Relaxed structures from a DFT study of the reaction CH3* + H* → CH4(g) (recombinative desorption) at two neighbouring atoms of a step's edge (Ge-CH3 and Ge-H) on otherwise H-covered Si(001)-2×1 with unrebonded SB steps

They can include metastable forms and reference structures, such as a clean host or a free molecule. Learned potentials proposed many of the starting structures, and made any amorphous part.

A slab (CGe2H102Si202), relaxed in r2SCAN+rVV10 with the first 128 atoms held:
307
Lattice="15.3748 0 0 0 30.7495 0 0 0 25" pbc="T T F"
H 1.922 0.789 6
H 5.766 0.789 6
H 9.609 0.789 6
H 13.453 0.789 6
H 1.922 3.055 6
H 5.766 3.055 6
H 9.609 3.055 6
H 13.453 3.055 6
H 1.922 4.633 6
H 5.766 4.633 6
H 9.609 4.633 6
H 13.453 4.633 6
H 1.922 6.899 6
H 5.766 6.899 6
H 9.609 6.899 6
H 13.453 6.899 6
H 1.922 8.476 6
H 5.766 8.476 6
H 9.609 8.476 6
H 13.453 8.476 6
H 1.922 10.742 6
H 5.766 10.742 6
H 9.609 10.742 6
H 13.453 10.742 6
H 1.922 12.32 6
H 5.766 12.32 6
H 9.609 12.32 6
H 13.453 12.32 6
H 1.922 14.586 6
H 5.766 14.586 6
H 9.609 14.586 6
H 13.453 14.586 6
H 1.922 16.164 6
H 5.766 16.164 6
H 9.609 16.164 6
H 13.453 16.164 6
H 1.922 18.43 6
H 5.766 18.43 6
H 9.609 18.43 6
H 13.453 18.43 6
H 1.922 20.007 6
H 5.766 20.007 6
H 9.609 20.007 6
H 13.453 20.007 6
H 1.922 22.273 6
H 5.766 22.273 6
H 9.609 22.273 6
H 13.453 22.273 6
H 1.922 23.851 6
H 5.766 23.851 6
H 9.609 23.851 6
H 13.453 23.851 6
H 1.922 26.117 6
H 5.766 26.117 6
H 9.609 26.117 6
H 13.453 26.117 6
H 1.922 27.695 6
H 5.766 27.695 6
H 9.609 27.695 6
H 13.453 27.695 6
H 1.922 29.961 6
H 5.766 29.961 6
H 9.609 29.961 6
H 13.453 29.961 6
Si 1.922 1.922 6.968
Si 5.766 1.922 6.968
Si 9.609 1.922 6.968
Si 13.453 1.922 6.968
Si 1.922 5.766 6.968
Si 5.766 5.766 6.968
Si 9.609 5.766 6.968
Si 13.453 5.766 6.968
Si 1.922 9.609 6.968
Si 5.766 9.609 6.968
Si 9.609 9.609 6.968
Si 13.453 9.609 6.968
Si 1.922 13.453 6.968
Si 5.766 13.453 6.968
Si 9.609 13.453 6.968
Si 13.453 13.453 6.968
Si 1.922 17.297 6.968
Si 5.766 17.297 6.968
Si 9.609 17.297 6.968
Si 13.453 17.297 6.968
Si 1.922 21.14 6.968
Si 5.766 21.14 6.968
Si 9.609 21.14 6.968
Si 13.453 21.14 6.968
Si 1.922 24.984 6.968
Si 5.766 24.984 6.968
Si 9.609 24.984 6.968
Si 13.453 24.984 6.968
Si 1.922 28.828 6.968
Si 5.766 28.828 6.968
Si 9.609 28.828 6.968
Si 13.453 28.828 6.968
Si 0 1.922 8.327
Si 3.844 1.922 8.327
Si 7.687 1.922 8.327
Si 11.531 1.922 8.327
Si 0 5.766 8.327
Si 3.844 5.766 8.327
Si 7.687 5.766 8.327
Si 11.531 5.766 8.327
Si 0 9.609 8.327
Si 3.844 9.609 8.327
Si 7.687 9.609 8.327
Si 11.531 9.609 8.327
Si 0 13.453 8.327
Si 3.844 13.453 8.327
Si 7.687 13.453 8.327
Si 11.531 13.453 8.327
Si 0 17.297 8.327
Si 3.844 17.297 8.327
Si 7.687 17.297 8.327
Si 11.531 17.297 8.327
Si 0 21.14 8.327
Si 3.844 21.14 8.327
Si 7.687 21.14 8.327
Si 11.531 21.14 8.327
Si 0 24.984 8.327
Si 3.844 24.984 8.327
Si 7.687 24.984 8.327
Si 11.531 24.984 8.327
Si 0 28.828 8.327
Si 3.844 28.828 8.327
Si 7.687 28.828 8.327
Si 11.531 28.828 8.327
Si 0 0.002 9.624
Si 3.844 0.001 9.624
Si 7.688 0.001 9.624
Si 11.531 0.001 9.624
Si 0.001 7.686 9.625
Si 3.844 7.686 9.624
Si 7.689 7.685 9.624
Si 11.534 7.685 9.623
Si 0.001 3.843 9.744
Si 3.84 3.841 9.741
Si 7.688 3.842 9.742
Si 11.535 3.841 9.741
Si 3.865 11.512 9.719
Si 7.67 11.513 9.719
Si 11.544 11.513 9.721
Si 15.358 11.512 9.715
Si 3.861 15.374 9.684
Si 7.668 15.371 9.69
Si 11.542 15.369 9.695
Si 15.352 15.373 9.686
Si 3.877 19.22 9.681
Si 7.654 19.219 9.682
Si 11.566 19.22 9.681
Si 15.341 19.219 9.682
Si 3.864 23.066 9.686
Si 7.667 23.066 9.685
Si 11.553 23.066 9.685
Si 15.356 23.066 9.686
Si 3.861 26.924 9.713
Si 7.67 26.924 9.713
Si 11.549 26.924 9.713
Si 15.358 26.924 9.713
Si 1.922 0.02 10.932
Si 5.766 0.004 10.932
Si 9.61 0.017 10.932
Si 13.453 0.006 10.932
Si 1.923 7.666 10.933
Si 5.766 7.676 10.932
Si 9.613 7.657 10.929
Si 13.454 7.68 10.933
Si 1.92 15.329 10.993
Si 9.601 15.313 11.016
Si 1.922 19.22 10.953
Si 9.611 19.221 10.951
Si 1.922 23.11 10.994
Si 9.61 23.113 10.99
Si 9.61 26.996 11.049
Si 5.761 3.832 11.141
Si 9.615 3.831 11.143
Si 13.455 3.842 11.15
Si 1.923 11.441 11.053
Si 9.604 11.437 11.067
Si 13.454 11.517 11.142
Si 5.761 15.395 11.095
Si 13.45 15.388 11.101
Si 5.765 19.225 11.123
Si 13.454 19.222 11.124
Si 5.765 23.056 11.098
Si 13.455 23.055 11.098
Si 5.765 26.921 11.138
Si 13.454 26.921 11.138
Si 1.922 26.994 11.052
Si 1.922 3.842 11.152
Si 5.769 11.519 11.154
Si 1.918 13.383 12.331
Si 1.922 17.288 12.268
Si 9.612 17.292 12.269
Si 1.922 21.152 12.268
Si 9.611 21.157 12.265
Si 1.923 25.055 12.334
Si 9.611 25.058 12.329
Si 1.922 1.83 12.416
Si 5.765 1.822 12.41
Si 9.611 1.827 12.415
Si 13.454 1.825 12.411
Si 5.757 5.844 12.396
Si 9.621 5.836 12.4
Si 1.922 5.854 12.415
Si 13.456 5.859 12.41
Si 1.925 9.486 12.402
Si 5.773 9.49 12.417
Si 9.609 9.47 12.404
Si 13.454 9.5 12.41
Si 9.586 13.364 12.365
Si 1.922 28.949 12.399
Si 5.766 28.934 12.408
Si 9.61 28.948 12.4
Si 13.453 28.935 12.407
Si 5.744 13.499 12.492
Si 13.472 13.481 12.492
Si 5.764 17.305 12.521
Si 13.454 17.3 12.522
Si 13.454 21.148 12.52
Si 5.766 21.151 12.52
Si 5.766 24.96 12.495
Si 13.455 24.959 12.494
Si 0 1.21 13.629
Si 3.845 1.209 13.628
Si 7.687 1.21 13.627
Si 11.533 1.209 13.628
Si 7.689 6.42 13.601
Si 0.001 6.474 13.628
Si 3.847 6.468 13.627
Si 11.533 6.467 13.626
Si 7.695 8.815 13.614
Si 0.002 8.886 13.625
Si 3.846 8.88 13.626
Si 11.533 8.878 13.625
Si 0.001 29.548 13.624
Si 3.843 29.547 13.624
Si 7.688 29.548 13.623
Si 11.531 29.547 13.624
Si 0.077 13.482 13.77
Si 3.762 13.485 13.765
Ge 7.72 13.523 13.849
Ge 11.471 13.488 13.813
Si 0.111 17.302 13.761
Si 3.733 17.302 13.762
Si 11.424 17.322 13.762
Si 7.798 17.358 13.756
Si 0.111 21.143 13.761
Si 3.733 21.143 13.761
Si 7.799 21.174 13.757
Si 11.422 21.158 13.758
Si 0.072 24.96 13.768
Si 3.773 24.96 13.768
Si 7.76 24.979 13.764
Si 11.462 24.97 13.764
H 0.092 12.265 14.642
H 3.752 12.267 14.637
H 0.089 26.178 14.638
H 3.756 26.178 14.639
H 7.777 26.207 14.619
H 11.444 26.193 14.627
H 11.472 12.244 14.724
H 6.966 11.299 14.875
H 3.848 1.738 15.025
H 7.685 1.739 15.023
H 11.534 1.738 15.025
H 15.372 1.738 15.025
H 3.852 5.936 15.022
H 7.686 5.899 15.001
H 11.533 5.934 15.021
H 15.373 5.945 15.025
H 7.717 9.252 15.037
H 0.009 9.414 15.021
H 3.839 9.407 15.023
H 11.522 9.406 15.022
Si 0.715 15.392 14.997
Si 3.125 15.392 14.996
Si 10.812 15.446 15.032
Si 8.411 15.491 15.015
Si 0.718 19.222 14.979
Si 3.126 19.223 14.979
Si 10.814 19.244 14.978
Si 8.408 19.266 14.978
Si 0.717 23.053 14.996
Si 3.128 23.053 14.996
Si 8.406 23.079 14.995
Si 10.816 23.068 14.995
H 0.008 29.018 15.019
H 3.835 29.017 15.019
H 7.695 29.02 15.019
H 11.524 29.018 15.019
C 7.588 12.119 15.224
H 8.574 11.737 15.489
H 7.125 12.56 16.107
H 0.177 15.408 16.389
H 3.664 15.406 16.388
H 7.867 15.49 16.407
H 11.352 15.472 16.423
H 0.181 19.222 16.372
H 3.662 19.222 16.373
H 11.352 19.241 16.37
H 7.867 19.251 16.369
H 0.18 23.034 16.388
H 3.664 23.034 16.389
H 7.868 23.05 16.387
H 11.354 23.045 16.387

A slab (Ge2H98Si202), relaxed in r2SCAN+rVV10 with the first 128 atoms held:
302
Lattice="15.3748 0 0 0 30.7495 0 0 0 25" pbc="T T F"
H 1.922 0.789 6
H 5.766 0.789 6
H 9.609 0.789 6
H 13.453 0.789 6
H 1.922 3.055 6
H 5.766 3.055 6
H 9.609 3.055 6
H 13.453 3.055 6
H 1.922 4.633 6
H 5.766 4.633 6
H 9.609 4.633 6
H 13.453 4.633 6
H 1.922 6.899 6
H 5.766 6.899 6
H 9.609 6.899 6
H 13.453 6.899 6
H 1.922 8.476 6
H 5.766 8.476 6
H 9.609 8.476 6
H 13.453 8.476 6
H 1.922 10.742 6
H 5.766 10.742 6
H 9.609 10.742 6
H 13.453 10.742 6
H 1.922 12.32 6
H 5.766 12.32 6
H 9.609 12.32 6
H 13.453 12.32 6
H 1.922 14.586 6
H 5.766 14.586 6
H 9.609 14.586 6
H 13.453 14.586 6
H 1.922 16.164 6
H 5.766 16.164 6
H 9.609 16.164 6
H 13.453 16.164 6
H 1.922 18.43 6
H 5.766 18.43 6
H 9.609 18.43 6
H 13.453 18.43 6
H 1.922 20.007 6
H 5.766 20.007 6
H 9.609 20.007 6
H 13.453 20.007 6
H 1.922 22.273 6
H 5.766 22.273 6
H 9.609 22.273 6
H 13.453 22.273 6
H 1.922 23.851 6
H 5.766 23.851 6
H 9.609 23.851 6
H 13.453 23.851 6
H 1.922 26.117 6
H 5.766 26.117 6
H 9.609 26.117 6
H 13.453 26.117 6
H 1.922 27.695 6
H 5.766 27.695 6
H 9.609 27.695 6
H 13.453 27.695 6
H 1.922 29.961 6
H 5.766 29.961 6
H 9.609 29.961 6
H 13.453 29.961 6
Si 1.922 1.922 6.968
Si 5.766 1.922 6.968
Si 9.609 1.922 6.968
Si 13.453 1.922 6.968
Si 1.922 5.766 6.968
Si 5.766 5.766 6.968
Si 9.609 5.766 6.968
Si 13.453 5.766 6.968
Si 1.922 9.609 6.968
Si 5.766 9.609 6.968
Si 9.609 9.609 6.968
Si 13.453 9.609 6.968
Si 1.922 13.453 6.968
Si 5.766 13.453 6.968
Si 9.609 13.453 6.968
Si 13.453 13.453 6.968
Si 1.922 17.297 6.968
Si 5.766 17.297 6.968
Si 9.609 17.297 6.968
Si 13.453 17.297 6.968
Si 1.922 21.14 6.968
Si 5.766 21.14 6.968
Si 9.609 21.14 6.968
Si 13.453 21.14 6.968
Si 1.922 24.984 6.968
Si 5.766 24.984 6.968
Si 9.609 24.984 6.968
Si 13.453 24.984 6.968
Si 1.922 28.828 6.968
Si 5.766 28.828 6.968
Si 9.609 28.828 6.968
Si 13.453 28.828 6.968
Si 0 1.922 8.327
Si 3.844 1.922 8.327
Si 7.687 1.922 8.327
Si 11.531 1.922 8.327
Si 0 5.766 8.327
Si 3.844 5.766 8.327
Si 7.687 5.766 8.327
Si 11.531 5.766 8.327
Si 0 9.609 8.327
Si 3.844 9.609 8.327
Si 7.687 9.609 8.327
Si 11.531 9.609 8.327
Si 0 13.453 8.327
Si 3.844 13.453 8.327
Si 7.687 13.453 8.327
Si 11.531 13.453 8.327
Si 0 17.297 8.327
Si 3.844 17.297 8.327
Si 7.687 17.297 8.327
Si 11.531 17.297 8.327
Si 0 21.14 8.327
Si 3.844 21.14 8.327
Si 7.687 21.14 8.327
Si 11.531 21.14 8.327
Si 0 24.984 8.327
Si 3.844 24.984 8.327
Si 7.687 24.984 8.327
Si 11.531 24.984 8.327
Si 0 28.828 8.327
Si 3.844 28.828 8.327
Si 7.687 28.828 8.327
Si 11.531 28.828 8.327
Si 0 0.002 9.624
Si 3.844 0.002 9.625
Si 7.688 0.002 9.625
Si 11.531 0.002 9.624
Si 3.841 7.686 9.624
Si 7.69 7.686 9.625
Si 11.534 7.686 9.624
Si 15.372 7.686 9.624
Si 0 3.844 9.745
Si 3.843 3.844 9.747
Si 7.689 3.844 9.746
Si 11.53 3.844 9.746
Si 3.847 11.512 9.708
Si 7.679 11.518 9.71
Si 11.561 11.51 9.714
Si 15.346 11.515 9.717
Si 3.846 15.37 9.683
Si 7.677 15.366 9.69
Si 11.563 15.367 9.697
Si 15.341 15.372 9.687
Si 3.875 19.219 9.682
Si 7.656 19.217 9.684
Si 11.571 19.219 9.68
Si 15.34 19.219 9.681
Si 3.864 23.066 9.687
Si 7.668 23.065 9.687
Si 11.553 23.066 9.686
Si 15.355 23.066 9.686
Si 3.861 26.924 9.714
Si 7.671 26.924 9.715
Si 11.549 26.924 9.714
Si 15.358 26.924 9.714
Si 1.922 0.022 10.932
Si 5.766 0.007 10.932
Si 9.609 0.022 10.932
Si 13.453 0.008 10.933
Si 1.919 7.667 10.932
Si 5.765 7.677 10.928
Si 9.613 7.669 10.931
Si 13.453 7.689 10.937
Si 9.617 11.449 11.042
Si 1.91 15.329 10.995
Si 9.607 15.326 11.018
Si 1.92 19.219 10.953
Si 9.616 19.223 10.95
Si 1.922 23.11 10.994
Si 9.611 23.112 10.994
Si 1.914 11.444 11.051
Si 5.761 11.491 11.112
Si 5.766 15.411 11.084
Si 13.454 15.361 11.124
Si 5.765 19.223 11.123
Si 13.455 19.217 11.126
Si 5.766 23.052 11.099
Si 13.454 23.053 11.1
Si 5.766 26.92 11.14
Si 13.453 26.921 11.14
Si 1.922 26.995 11.052
Si 9.61 26.996 11.052
Si 1.921 3.845 11.154
Si 5.767 3.845 11.153
Si 9.609 3.847 11.155
Si 13.453 3.847 11.152
Si 13.454 11.548 11.16
Si 1.9 13.383 12.333
Si 1.916 17.288 12.268
Si 9.631 17.294 12.271
Si 1.922 21.151 12.267
Si 9.614 21.153 12.268
Si 1.922 25.056 12.334
Si 9.611 25.057 12.333
Si 1.922 1.832 12.416
Si 5.766 1.826 12.412
Si 9.609 1.833 12.416
Si 13.453 1.827 12.411
Si 1.919 5.858 12.417
Si 5.767 5.865 12.414
Si 9.613 5.861 12.417
Si 13.452 5.866 12.411
Si 1.917 9.489 12.399
Si 5.762 9.496 12.404
Si 9.623 9.495 12.392
Si 13.45 9.516 12.406
Si 9.811 13.337 12.386
Si 5.766 28.936 12.408
Si 13.453 28.936 12.407
Si 1.922 28.95 12.399
Si 9.61 28.951 12.399
Si 5.683 13.453 12.45
Si 5.76 17.302 12.529
Si 13.448 17.292 12.517
Si 5.766 21.145 12.524
Si 13.454 21.143 12.519
Si 5.766 24.957 12.496
Si 13.454 24.958 12.495
Si 13.371 13.485 12.556
Ge 7.794 13.799 13.473
Si -0.001 1.211 13.628
Si 3.844 1.211 13.628
Si 7.687 1.21 13.629
Si 11.532 1.211 13.628
Si 3.843 6.478 13.628
Si 7.69 6.491 13.626
Si 11.534 6.485 13.63
Si 15.372 6.482 13.629
Si 3.838 8.89 13.622
Si 7.696 8.906 13.612
Si 11.535 8.899 13.63
Si 15.369 8.894 13.624
Si 0 29.549 13.624
Si 3.843 29.549 13.624
Si 7.688 29.548 13.624
Si 11.531 29.549 13.624
Si 7.807 17.342 13.741
Si 0.038 13.479 13.75
Si 3.737 13.489 13.783
Si 0.104 17.298 13.76
Si 3.725 17.3 13.764
Si 11.43 17.271 13.777
Si 0.111 21.14 13.76
Si 3.732 21.141 13.762
Si 11.424 21.138 13.763
Si 7.801 21.151 13.757
Si 0.072 24.959 13.768
Si 3.773 24.958 13.768
Si 7.76 24.963 13.767
Si 11.462 24.96 13.768
Ge 11.502 13.109 14.096
H 0.092 12.272 14.637
H 3.754 12.261 14.637
H 0.089 26.176 14.639
H 3.757 26.176 14.639
H 7.776 26.181 14.636
H 11.445 26.177 14.638
H 3.847 1.738 15.025
H 7.684 1.738 15.026
H 11.535 1.739 15.025
H 15.372 1.739 15.025
H 11.534 5.946 15.023
H 3.847 5.953 15.026
H 7.685 5.975 15.028
H 15.372 5.952 15.025
H 0.01 9.421 15.019
H 3.839 9.423 15.016
H 7.695 9.446 15.005
H 11.518 9.422 15.026
Si 10.889 15.315 14.975
Si 0.698 15.38 14.987
Si 3.109 15.399 15.006
Si 8.491 15.464 15.012
Si 0.715 19.218 14.978
Si 3.122 19.223 14.981
Si 8.422 19.243 14.988
Si 10.829 19.209 14.975
Si 0.716 23.051 14.995
Si 3.127 23.052 14.996
Si 8.408 23.058 14.996
Si 10.819 23.051 14.995
H 0.008 29.019 15.019
H 3.836 29.019 15.019
H 7.695 29.018 15.019
H 11.523 29.019 15.019
H 7.788 15.374 16.324
H 0.169 15.407 16.382
H 3.654 15.408 16.395
H 11.32 15.491 16.397
H 0.181 19.222 16.372
H 3.662 19.22 16.373
H 7.872 19.228 16.375
H 11.355 19.225 16.373
H 0.18 23.032 16.388
H 3.664 23.032 16.389
H 7.869 23.033 16.388
H 11.353 23.034 16.388

A slab (Ge2H98Si202), relaxed in r2SCAN+rVV10 with the first 128 atoms held:
302
Lattice="15.3748 0 0 0 30.7495 0 0 0 25" pbc="T T F"
H 1.922 0.789 6
H 5.766 0.789 6
H 9.609 0.789 6
H 13.453 0.789 6
H 1.922 3.055 6
H 5.766 3.055 6
H 9.609 3.055 6
H 13.453 3.055 6
H 1.922 4.633 6
H 5.766 4.633 6
H 9.609 4.633 6
H 13.453 4.633 6
H 1.922 6.899 6
H 5.766 6.899 6
H 9.609 6.899 6
H 13.453 6.899 6
H 1.922 8.476 6
H 5.766 8.476 6
H 9.609 8.476 6
H 13.453 8.476 6
H 1.922 10.742 6
H 5.766 10.742 6
H 9.609 10.742 6
H 13.453 10.742 6
H 1.922 12.32 6
H 5.766 12.32 6
H 9.609 12.32 6
H 13.453 12.32 6
H 1.922 14.586 6
H 5.766 14.586 6
H 9.609 14.586 6
H 13.453 14.586 6
H 1.922 16.164 6
H 5.766 16.164 6
H 9.609 16.164 6
H 13.453 16.164 6
H 1.922 18.43 6
H 5.766 18.43 6
H 9.609 18.43 6
H 13.453 18.43 6
H 1.922 20.007 6
H 5.766 20.007 6
H 9.609 20.007 6
H 13.453 20.007 6
H 1.922 22.273 6
H 5.766 22.273 6
H 9.609 22.273 6
H 13.453 22.273 6
H 1.922 23.851 6
H 5.766 23.851 6
H 9.609 23.851 6
H 13.453 23.851 6
H 1.922 26.117 6
H 5.766 26.117 6
H 9.609 26.117 6
H 13.453 26.117 6
H 1.922 27.695 6
H 5.766 27.695 6
H 9.609 27.695 6
H 13.453 27.695 6
H 1.922 29.961 6
H 5.766 29.961 6
H 9.609 29.961 6
H 13.453 29.961 6
Si 1.922 1.922 6.968
Si 5.766 1.922 6.968
Si 9.609 1.922 6.968
Si 13.453 1.922 6.968
Si 1.922 5.766 6.968
Si 5.766 5.766 6.968
Si 9.609 5.766 6.968
Si 13.453 5.766 6.968
Si 1.922 9.609 6.968
Si 5.766 9.609 6.968
Si 9.609 9.609 6.968
Si 13.453 9.609 6.968
Si 1.922 13.453 6.968
Si 5.766 13.453 6.968
Si 9.609 13.453 6.968
Si 13.453 13.453 6.968
Si 1.922 17.297 6.968
Si 5.766 17.297 6.968
Si 9.609 17.297 6.968
Si 13.453 17.297 6.968
Si 1.922 21.14 6.968
Si 5.766 21.14 6.968
Si 9.609 21.14 6.968
Si 13.453 21.14 6.968
Si 1.922 24.984 6.968
Si 5.766 24.984 6.968
Si 9.609 24.984 6.968
Si 13.453 24.984 6.968
Si 1.922 28.828 6.968
Si 5.766 28.828 6.968
Si 9.609 28.828 6.968
Si 13.453 28.828 6.968
Si 0 1.922 8.327
Si 3.844 1.922 8.327
Si 7.687 1.922 8.327
Si 11.531 1.922 8.327
Si 0 5.766 8.327
Si 3.844 5.766 8.327
Si 7.687 5.766 8.327
Si 11.531 5.766 8.327
Si 0 9.609 8.327
Si 3.844 9.609 8.327
Si 7.687 9.609 8.327
Si 11.531 9.609 8.327
Si 0 13.453 8.327
Si 3.844 13.453 8.327
Si 7.687 13.453 8.327
Si 11.531 13.453 8.327
Si 0 17.297 8.327
Si 3.844 17.297 8.327
Si 7.687 17.297 8.327
Si 11.531 17.297 8.327
Si 0 21.14 8.327
Si 3.844 21.14 8.327
Si 7.687 21.14 8.327
Si 11.531 21.14 8.327
Si 0 24.984 8.327
Si 3.844 24.984 8.327
Si 7.687 24.984 8.327
Si 11.531 24.984 8.327
Si 0 28.828 8.327
Si 3.844 28.828 8.327
Si 7.687 28.828 8.327
Si 11.531 28.828 8.327
Si 0 0.002 9.625
Si 3.844 0.002 9.624
Si 7.687 0.002 9.624
Si 11.531 0.002 9.625
Si 0.003 7.686 9.624
Si 3.846 7.686 9.624
Si 7.685 7.686 9.624
Si 11.528 7.686 9.625
Si 0 3.844 9.747
Si 3.843 3.844 9.745
Si 7.688 3.844 9.746
Si 11.53 3.844 9.746
Si 3.872 11.515 9.717
Si 7.658 11.51 9.714
Si 11.54 11.518 9.71
Si 15.372 11.512 9.708
Si 3.877 15.372 9.687
Si 7.656 15.367 9.697
Si 11.541 15.366 9.69
Si 15.372 15.37 9.683
Si 3.879 19.219 9.681
Si 7.648 19.219 9.68
Si 11.562 19.217 9.684
Si 15.343 19.219 9.682
Si 3.863 23.066 9.686
Si 7.666 23.066 9.686
Si 11.55 23.065 9.687
Si 15.355 23.066 9.687
Si 3.861 26.924 9.714
Si 7.67 26.924 9.714
Si 11.548 26.924 9.715
Si 15.358 26.924 9.714
Si 1.922 0.022 10.932
Si 5.765 0.008 10.933
Si 9.609 0.022 10.932
Si 13.453 0.007 10.932
Si 1.924 7.667 10.932
Si 5.766 7.689 10.937
Si 9.606 7.669 10.931
Si 13.453 7.677 10.928
Si 9.602 11.449 11.042
Si 1.934 15.329 10.995
Si 9.612 15.326 11.018
Si 1.924 19.219 10.953
Si 9.603 19.223 10.95
Si 1.922 23.11 10.994
Si 9.607 23.112 10.994
Si 1.93 11.444 11.051
Si 13.458 11.491 11.112
Si 5.765 15.361 11.124
Si 13.453 15.411 11.084
Si 5.763 19.217 11.126
Si 13.454 19.223 11.123
Si 5.764 23.053 11.1
Si 13.452 23.052 11.099
Si 5.765 26.921 11.14
Si 13.453 26.92 11.14
Si 1.922 26.995 11.052
Si 9.609 26.996 11.052
Si 1.922 3.845 11.154
Si 5.765 3.847 11.152
Si 9.61 3.847 11.155
Si 13.452 3.845 11.153
Si 5.764 11.548 11.16
Si 1.944 13.383 12.333
Si 1.927 17.288 12.268
Si 9.587 17.295 12.271
Si 1.922 21.151 12.267
Si 9.604 21.153 12.268
Si 1.921 25.056 12.334
Si 9.607 25.057 12.333
Si 1.922 1.832 12.416
Si 5.766 1.827 12.411
Si 9.609 1.833 12.416
Si 13.453 1.826 12.412
Si 1.924 5.858 12.417
Si 5.767 5.866 12.411
Si 9.605 5.861 12.417
Si 13.452 5.865 12.414
Si 1.927 9.489 12.399
Si 5.769 9.516 12.406
Si 9.595 9.495 12.392
Si 13.457 9.496 12.404
Si 9.407 13.336 12.386
Si 5.765 28.936 12.407
Si 13.453 28.936 12.408
Si 1.922 28.95 12.399
Si 9.609 28.951 12.399
Si 13.536 13.453 12.45
Si 5.771 17.292 12.517
Si 13.458 17.302 12.529
Si 5.765 21.143 12.519
Si 13.453 21.145 12.524
Si 5.764 24.958 12.495
Si 13.453 24.957 12.496
Si 5.847 13.486 12.556
Ge 11.424 13.799 13.473
Si -0.001 1.211 13.628
Si 3.845 1.211 13.628
Si 7.686 1.211 13.628
Si 11.531 1.21 13.629
Si 0.001 6.478 13.628
Si 3.847 6.482 13.629
Si 7.685 6.485 13.63
Si 11.529 6.491 13.626
Si 0.005 8.89 13.622
Si 3.85 8.894 13.623
Si 7.683 8.899 13.63
Si 11.523 8.906 13.612
Si 0.001 29.549 13.624
Si 3.843 29.549 13.624
Si 7.688 29.549 13.624
Si 11.53 29.548 13.624
Si 11.411 17.342 13.741
Si 0.107 13.489 13.783
Si 3.805 13.479 13.75
Si 0.119 17.3 13.764
Si 3.74 17.298 13.76
Si 7.789 17.271 13.777
Si 0.112 21.141 13.762
Si 3.733 21.14 13.76
Si 7.794 21.138 13.763
Si 11.417 21.151 13.757
Si 0.071 24.958 13.768
Si 3.772 24.959 13.768
Si 7.756 24.96 13.768
Si 11.459 24.963 13.767
Ge 7.717 13.108 14.096
H 0.09 12.261 14.637
H 3.752 12.272 14.636
H 0.087 26.176 14.639
H 3.755 26.176 14.639
H 7.773 26.177 14.638
H 11.443 26.181 14.636
H 3.847 1.739 15.025
H 7.684 1.739 15.025
H 11.534 1.738 15.026
H 15.371 1.738 15.025
H 7.684 5.946 15.023
H 3.847 5.952 15.025
H 11.533 5.975 15.028
H 15.371 5.953 15.026
H 0.004 9.423 15.016
H 3.833 9.421 15.019
H 7.7 9.422 15.026
H 11.524 9.446 15.005
Si 8.33 15.315 14.975
Si 0.734 15.399 15.006
Si 3.146 15.38 14.987
Si 10.728 15.464 15.012
Si 0.722 19.223 14.981
Si 3.129 19.218 14.978
Si 8.389 19.209 14.975
Si 10.796 19.243 14.988
Si 0.717 23.052 14.996
Si 3.128 23.051 14.995
Si 8.399 23.051 14.995
Si 10.81 23.058 14.996
H 0.008 29.019 15.019
H 3.836 29.019 15.019
H 7.695 29.019 15.019
H 11.523 29.018 15.019
H 11.431 15.373 16.323
H 0.189 15.408 16.395
H 3.674 15.407 16.382
H 7.898 15.491 16.397
H 0.182 19.22 16.373
H 3.663 19.222 16.372
H 7.863 19.225 16.373
H 11.347 19.228 16.376
H 0.18 23.032 16.389
H 3.664 23.032 16.388
H 7.865 23.034 16.388
H 11.349 23.033 16.388
